Relaxed point defects in AgZn3GaS5 (P1)

Each is one defect in a periodic cell, named by the atoms that it adds and removes. Nearby atoms may have rearranged, and its site needn't be the most stable one. Unless it was free, the lattice is the bulk crystal's, which may come from another functional.

Ge in place of one Ga atom (Ag8Ga7GeS40Zn24, charge -1), loosely relaxed in r2SCAN:
80
Lattice="6.336 -3.3391 9.6362 -6.3419 -3.338 9.6397 -0.0105 -13.3333 0.0062" pbc="T T T"
Zn -0.064 -10.004 1.889
Zn 0.041 -3.323 1.899
S 0.685 -7.875 2.05
S 0.894 -1.165 2.059
S -2.324 -13.523 3.825
S 0.627 -11.166 3.834
S -2.385 -6.834 3.845
Zn 0.017 -13.409 3.906
Zn -0.047 -6.778 3.886
S 0.616 -4.509 3.86
Ga 0.019 -10.065 5.736
S 0.835 -14.561 5.81
Zn -3.123 -14.492 5.781
Zn 3.222 -14.492 5.784
S -2.257 -10.014 5.777
Zn -3.096 -7.865 5.8
S 0.843 -7.893 5.814
Ga 0.022 -3.403 5.76
Zn 3.247 -7.844 5.933
S -2.256 -3.307 5.942
S 0.854 -11.203 7.512
S 0.867 -4.529 7.534
S -2.366 -13.344 7.645
Zn -3.147 -11.134 7.613
S -2.322 -6.629 7.611
Zn -0.033 -13.352 7.704
S 3.984 -13.35 7.664
Zn 0.006 -6.704 7.711
Zn -3.147 -4.469 7.748
Zn 3.187 -11.161 7.771
S 4 -6.687 7.804
Zn 3.208 -4.5 7.76
S -2.444 -9.879 9.355
Zn -3.177 -7.718 9.506
Zn -3.22 -14.38 9.604
Zn 3.082 -14.405 9.563
S -5.525 -14.319 9.631
S 0.798 -14.298 9.608
Ag 0.023 -10.017 9.629
S -5.48 -7.632 9.638
S 0.831 -7.608 9.645
Ag 6.309 -3.362 9.607
Ag -0.039 -3.348 9.608
S -2.563 -16.666 9.698
S 3.78 -16.657 9.704
S 3.771 -10.003 9.712
Zn 3.116 -7.749 9.675
S -2.341 -13.263 11.399
S 3.94 -13.297 11.406
S -2.335 -6.611 11.415
Zn -0.047 -13.294 11.501
Zn -0.002 -6.627 11.54
S 4.035 -6.593 11.473
Ga 3.15 -11.174 11.582
Ge -3.142 -10.908 11.599
Ga -3.163 -4.502 11.562
Ga 3.175 -4.497 11.566
S 0.867 -11.152 11.743
S 0.891 -4.478 11.698
Ag 3.061 -14.512 13.427
S -2.342 -16.853 13.464
Zn -0.006 -16.735 13.546
S 0.57 -14.475 13.48
Ag -3.198 -14.408 13.45
Ag -3.204 -7.807 13.481
S 0.649 -7.78 13.491
Ag 3.145 -7.768 13.519
Zn 0.075 -10.059 13.647
S -2.171 -10.053 13.871
Ga -0.01 -13.408 15.409
Ga -0.003 -6.726 15.393
S 0.826 -17.886 15.451
S 0.878 -11.265 15.519
S -2.286 -13.359 15.59
S -2.276 -6.651 15.59
S 0.838 -14.547 17.164
S 0.849 -7.869 17.157
Zn -0.018 -16.706 17.369
Zn -0.012 -10.042 17.38
Ag -0.027 -13.339 19.244
